Relaxed structures: GaAs0.5Sb0.5/In0.25Al0.75As on In0.25Al0.75As(001)

Each layer is strained to the substrate's lattice, and an alloy is one quasirandom cell.

Bulk GaAs0.5Sb0.5, strained in its (001) plane (8 As, 16 Ga and 8 Sb atoms), relaxed in r2SCAN+rVV10:
32
Lattice="8.1614 0 0 0 8.1614 0 0 0 11.9386" pbc="T T T"
Ga 8.058 3.974 0.745
Ga 8.154 0.09 0.849
Ga 4.202 4.083 0.854
Ga 4.078 0.007 0.956
As 2.003 0.039 2.294
As 6.15 0.026 2.291
As 6.165 4.048 2.294
Sb 2.015 4.059 2.281
Ga 6.214 6.123 3.638
Ga 6.131 2.031 3.73
Ga 1.93 6.231 3.731
Ga 2.039 1.946 3.825
As 4.114 1.996 5.168
As 8.135 2.011 5.17
Sb 4.102 6.147 5.181
As 8.122 6.158 5.167
Ga 8.155 4.083 6.505
Ga 8.071 0.007 6.612
Ga 4.079 3.96 6.608
Ga 4.187 0.104 6.718
As 6.163 0.047 8.148
Sb 2.015 0.035 8.168
Sb 2.003 4.038 8.158
Sb 6.151 4.052 8.154
Ga 6.125 6.238 9.582
Ga 6.221 1.94 9.7
Ga 2.047 6.115 9.7
Ga 1.923 2.037 9.818
Sb 4.109 2.011 11.246
Sb 8.127 6.146 11.232
Sb 4.124 6.159 11.243
As 8.115 1.998 11.252

A superlattice of the two layers (17 Al, 38 As, 24 Ga, 7 In and 10 Sb atoms), relaxed in r2SCAN:
96
Lattice="8.1614 0 0 0 8.1614 0 0 0 35.2046" pbc="T T T"
Ga 8.12 0.027 0.837
Ga 8.052 4.051 0.778
Ga 4.114 0.004 0.881
Ga 4.197 4.081 0.861
As 2.019 0.026 2.233
As 6.137 0.013 2.298
Sb 2.017 4.069 2.288
As 6.154 4.063 2.315
Ga 6.133 2.029 3.727
Ga 6.192 6.125 3.664
Ga 1.948 6.245 3.722
Ga 2.035 1.932 3.792
As 4.107 1.99 5.161
As 8.141 2.005 5.164
Sb 4.091 6.149 5.211
As 8.13 6.163 5.159
Ga 0 4.083 6.506
Ga 8.081 0.006 6.614
Ga 4.074 3.948 6.619
Ga 4.186 0.112 6.732
Sb 2.014 0.036 8.184
As 6.172 0.051 8.153
Sb 2 4.032 8.176
Sb 6.154 4.053 8.164
Ga 6.13 6.247 9.596
Ga 6.225 1.936 9.716
Ga 2.047 6.115 9.718
Ga 1.916 2.032 9.842
Sb 4.108 1.995 11.262
As 8.113 1.99 11.282
Sb 8.13 6.149 11.262
Sb 4.127 6.176 11.259
Ga 8.057 3.969 12.709
Ga 0.002 0.089 12.84
Ga 4.212 4.083 12.777
Ga 4.073 0.009 12.947
As 6.15 4.042 14.239
Sb 2.038 4.056 14.211
As 2.004 0.042 14.319
As 6.154 0.03 14.282
Ga 6.207 6.104 15.6
Ga 6.114 2.049 15.715
Ga 1.943 6.186 15.713
Ga 2.062 1.995 15.819
As 8.13 2.124 17.123
As 8.116 6.035 17.121
As 4.127 2.027 17.209
Sb 4.118 6.133 17.168
In 8.091 0.004 18.632
Al 8.119 4.071 18.605
Al 4.147 0.093 18.715
Al 4.119 3.987 18.687
As 2.116 0.019 20.04
As 2.017 4.061 19.95
As 6.139 4.057 20.137
As 6.043 0.026 20.264
In 2.027 2.062 21.625
Al 6.125 2.066 21.642
In 2.055 6.099 21.582
Al 6.108 6.098 21.572
As 8.063 2.045 23.147
As 4.171 2.053 23.13
As 4.193 6.108 23.088
As 8.051 6.118 23.069
Al 4.12 4.098 24.486
Al 8.113 4.106 24.496
Al 4.125 8.144 24.485
Al 8.115 8.136 24.494
As 2.049 4.182 25.8
As 2.042 8.062 25.821
As 6.103 4.085 25.932
As 6.117 8.159 25.952
In 2.061 2.055 27.326
Al 6.103 2.054 27.331
Al 2.058 6.106 27.319
Al 6.105 6.108 27.332
As 8.154 6.023 28.681
As 8.053 2.138 28.775
As 4.092 6.119 28.762
As 4.193 2.04 28.859
Al 4.125 4.104 30.213
Al 8.108 4.104 30.216
Al 4.124 8.137 30.206
In 8.113 8.137 30.219
As 2.038 4.09 31.503
As 2.144 8.153 31.604
As 6.112 4.106 31.715
As 6.01 8.14 31.777
Al 6.09 2.043 33.123
In 2.075 2.071 33.148
In 2.057 6.092 33.176
Al 6.101 6.122 33.173
As 8.052 2.025 34.588
As 4.196 2.049 34.678
As 4.187 6.117 34.695
As 8.055 6.133 34.651
